Relaxed point defects in VW4 (I4/m)

Each is one defect in a periodic cell, named by the atoms that it adds and removes. Nearby atoms may have rearranged, and its site needn't be the most stable one. Unless it was free, the lattice is the bulk crystal's, which may come from another functional.

Cu in place of one V atom (CuV11W48), relaxed in r2SCAN:
60
Lattice="-6.9989 6.9989 0 6.9989 0 9.3988 13.9978 13.9978 18.7976" pbc="T T T"
W -0.698 2.091 1.576
W 1.418 2.8 3.132
W -1.416 4.205 3.138
W 0.698 4.918 4.703
W -2.079 6.308 4.703
W 4.206 1.416 6.271
W 2.801 5.587 6.27
V 0.004 7.001 6.284
V 3.503 3.502 7.836
W 4.919 6.307 7.834
W 2.092 7.703 7.825
W -0.698 9.089 7.826
W 5.579 4.197 9.4
W 2.791 5.596 9.4
Cu 0.005 7.002 9.401
W 4.2 8.425 9.4
W 1.409 9.789 9.4
W 7.697 4.917 10.967
W 4.919 6.307 10.967
W 2.093 7.703 10.975
W 6.309 9.085 10.967
V 3.504 10.501 10.965
V 7.003 7.001 12.549
W 4.207 8.421 12.537
W 8.423 9.797 12.537
W 5.589 11.203 12.53
W 2.8 12.581 12.537
W 9.087 7.695 14.102
W 6.31 9.085 14.102
V 3.504 10.501 14.1
W 7.697 11.917 14.098
W 4.92 13.307 14.098
W 11.206 8.421 15.662
W 8.417 9.798 15.669
W 5.583 11.204 15.662
W 9.799 12.581 15.663
V 7.003 14 15.65
V 10.503 10.501 17.235
W 7.697 11.916 17.233
W 11.914 13.299 17.225
W 9.088 14.694 17.233
W 6.309 16.084 17.233
W 12.597 11.212 18.799
W 9.807 12.576 18.799
V 7.003 14 18.799
W 11.214 15.405 18.799
W 8.427 16.804 18.799
W 14.703 11.911 20.373
W 11.914 13.299 20.373
W 9.087 14.694 20.366
V 10.502 17.5 20.364
V 14.002 14 21.916
W 11.205 15.415 21.929
W 9.8 19.585 21.929
W 16.086 14.694 23.497
W 13.309 16.084 23.497
V 10.503 17.5 23.498
W 15.422 16.796 25.062
W 12.588 18.202 25.068
W 14.703 18.911 26.624

Cu in place of one W atom (CuV12W47), relaxed in r2SCAN:
60
Lattice="-6.9989 6.9989 0 6.9989 0 9.3988 13.9978 13.9978 18.7976" pbc="T T T"
W -0.678 2.081 1.56
W 1.418 2.805 3.099
W -1.406 4.193 3.126
W 0.7 4.919 4.696
W -2.08 6.307 4.699
W 4.194 1.416 6.267
W 2.811 5.578 6.267
V 0.006 7.008 6.277
V 3.507 3.5 7.834
W 4.917 6.31 7.837
W 2.077 7.701 7.844
W -0.678 9.08 7.842
W 5.611 4.182 9.4
W 2.813 5.584 9.4
V 0.011 7.017 9.4
V 6.989 7 9.4
W 4.167 8.436 9.4
Cu 1.483 9.843 9.4
W 7.694 4.914 10.959
W 4.917 6.31 10.964
W 2.077 7.701 10.957
W 6.305 9.084 10.969
V 3.512 10.507 10.98
V 6.998 7.01 12.538
W 4.188 8.422 12.526
W 8.418 9.803 12.549
W 5.593 11.198 12.538
W 2.804 12.575 12.529
W 9.081 7.696 14.105
W 6.307 9.085 14.106
V 3.503 10.499 14.098
W 7.698 11.917 14.105
W 4.918 13.306 14.101
V 3.503 17.498 14.102
W 11.186 8.422 15.673
W 8.417 9.804 15.702
W 5.593 11.192 15.675
W 9.802 12.575 15.671
V 6.998 14.009 15.661
V 10.51 10.507 17.219
W 7.694 11.913 17.24
W 11.917 13.304 17.232
W 9.084 14.689 17.233
W 6.305 16.083 17.231
W 12.583 11.201 18.799
W 9.793 12.557 18.799
W 11.199 15.407 18.799
W 8.419 16.8 18.799
W 14.7 11.916 20.368
W 11.917 13.304 20.366
W 9.084 14.689 20.365
V 10.506 17.498 20.366
V 14.004 14.006 21.922
W 11.193 15.414 21.933
W 9.81 19.576 21.933
W 16.08 14.695 23.493
W 13.306 16.084 23.492
W 15.417 16.802 25.049
W 12.592 18.197 25.06
W 14.7 18.915 26.629
